Relaxed crystal structures

NaZnAs (F-43m), relaxed in r2SCAN+rVV10:
{"group": "F-43m", "cell": {"a": 6.129}, "sites": [["Na", "4b", 0.5, 0.5, 0.5], ["Zn", "4c", 0.25, 0.25, 0.25], ["As", "4a", 0, 0, 0]]}

NaZnAs (F-43m), relaxed in r2SCAN+rVV10:
{"group": "F-43m", "cell": {"a": 6.225}, "sites": [["Na", "4d", 0.75, 0.75, 0.75], ["Zn", "4c", 0.25, 0.25, 0.25], ["As", "4a", 0, 0, 0]]}

KBeAs (P213), relaxed in r2SCAN+rVV10:
{"group": "P2_13", "cell": {"a": 6.385}, "sites": [["K", "4a", 0.1234, 0.1234, 0.1234], ["Be", "4a", 0.3921, 0.3921, 0.3921], ["As", "4a", 0.8345, 0.8345, 0.8345]]}

CsMgAs (P213), relaxed in r2SCAN+rVV10:
{"group": "P2_13", "cell": {"a": 7.307}, "sites": [["Cs", "4a", 0.1156, 0.1156, 0.1156], ["Mg", "4a", 0.3907, 0.3907, 0.3907], ["As", "4a", 0.833, 0.833, 0.833]]}

NaSrAs (F-43m), relaxed in r2SCAN+rVV10:
{"group": "F-43m", "cell": {"a": 7.168}, "sites": [["Na", "4d", 0.75, 0.75, 0.75], ["Sr", "4c", 0.25, 0.25, 0.25], ["As", "4a", 0, 0, 0]]}

KCaAs (F-43m), relaxed in r2SCAN+rVV10:
{"group": "F-43m", "cell": {"a": 7.303}, "sites": [["K", "4d", 0.75, 0.75, 0.75], ["Ca", "4c", 0.25, 0.25, 0.25], ["As", "4a", 0, 0, 0]]}

NaMgAs (F-43m), relaxed in r2SCAN+rVV10:
{"group": "F-43m", "cell": {"a": 6.475}, "sites": [["Na", "4d", 0.75, 0.75, 0.75], ["Mg", "4c", 0.25, 0.25, 0.25], ["As", "4a", 0, 0, 0]]}

KCaAs (F-43m), relaxed in r2SCAN+rVV10:
{"group": "F-43m", "cell": {"a": 7.046}, "sites": [["K", "4b", 0.5, 0.5, 0.5], ["Ca", "4c", 0.25, 0.25, 0.25], ["As", "4a", 0, 0, 0]]}

RbCaAs (F-43m), relaxed in r2SCAN+rVV10:
{"group": "F-43m", "cell": {"a": 7.19}, "sites": [["Rb", "4b", 0.5, 0.5, 0.5], ["Ca", "4c", 0.25, 0.25, 0.25], ["As", "4a", 0, 0, 0]]}
